Relaxed surfaces of GeSe (P213)

Miller indices refer to the conventional cell with roughly a = 5.7 Å. A slab's termination, or an adsorbate's site, needn't be the most stable one. Unless it was free, the lattice is the bulk crystal's, which may come from another functional.

A (100) slab (12 Ge and 12 Se atoms), relaxed in r2SCAN+rVV10:
24
Lattice="5.7334 0 0 0 5.7334 0 0 0 28.5505" pbc="T T F"
Se 2.714 2.983 7.204
Se 5.58 5.633 7.204
Ge 5.306 3.054 7.28
Ge 2.439 5.562 7.279
Ge 5.34 0.156 9.723
Ge 2.474 2.726 9.723
Se 2.708 0.099 9.789
Se 5.575 2.784 9.791
Se 2.908 2.952 12.953
Ge 5.588 3.043 13.032
Ge 2.721 5.528 13.034
Se 0.042 5.618 12.954
Ge 0.146 0.176 15.518
Ge 3.013 2.661 15.517
Se 2.825 0.085 15.597
Se 5.692 2.751 15.596
Ge 0.393 3.023 18.828
Se 3.025 2.966 18.761
Ge 3.26 5.592 18.827
Se 0.158 5.651 18.759
Se 3.02 0.116 21.346
Ge 0.428 0.187 21.27
Ge 3.294 2.695 21.271
Se 0.153 2.766 21.346

A (110) slab (12 Ge and 12 Se atoms), relaxed in r2SCAN+rVV10:
24
Lattice="5.7334 0 0 0 8.1082 0 0 0 24.0352" pbc="T T F"
Ge 0.243 3.981 7.143
Se 2.775 4.03 7.079
Ge 5.49 8.035 7.145
Se 2.958 8.082 7.08
Ge 2.78 1.891 8.737
Ge 2.953 5.945 8.737
Se 0.075 1.898 8.801
Se 5.658 5.952 8.801
Se 2.781 0.053 11.136
Se 2.951 4.107 11.136
Ge 0.164 0.059 11.209
Ge 5.57 4.113 11.21
Ge 3.03 1.968 12.826
Ge 2.703 6.022 12.826
Se 5.648 1.974 12.9
Se 0.085 6.029 12.9
Se 2.942 0.129 15.235
Se 2.792 4.183 15.234
Ge 5.647 0.136 15.299
Ge 0.086 4.19 15.298
Ge 2.624 2.101 16.89
Ge 3.11 6.154 16.892
Se 0.091 2.053 16.955
Se 5.642 6.106 16.956

A (210) slab (16 Ge and 16 Se atoms), relaxed in r2SCAN+rVV10 with the first 12 atoms held:
32
Lattice="5.7334 0 0 0 12.8202 0 0 0 24.0143" pbc="T T F"
Ge 3.025 3.917 10.512
Se 5.624 3.7 10.676
Se 2.758 10.402 10.774
Ge 0.159 10.185 10.938
Ge 2.708 7.479 11.936
Se 0.109 7.741 11.861
Ge 5.575 1.495 12.078
Se 2.976 1.233 12.153
Ge 3.025 11.609 13.076
Se 5.624 11.392 13.24
Se 2.758 5.274 13.338
Ge 0.159 5.057 13.502
Se 2.877 11.707 7.08
Ge 5.446 11.573 7.226
Se 5.518 9.172 8.196
Se 2.725 2.662 8.305
Ge 2.952 9.468 8.336
Ge 0.177 2.541 8.416
Ge 2.732 0.195 9.269
Se 5.726 0.097 9.358
Ge 5.493 6.761 9.548
Se 2.995 6.395 9.607
Se 0.128 2.579 14.407
Ge 2.627 2.214 14.466
Ge 5.598 8.779 14.746
Se 2.859 8.877 14.656
Ge 3.044 6.433 15.598
Se 5.592 6.312 15.71
Ge 0.085 12.326 15.678
Se 2.652 12.622 15.819
Ge 2.579 10.221 16.788
Se 0.01 10.087 16.935
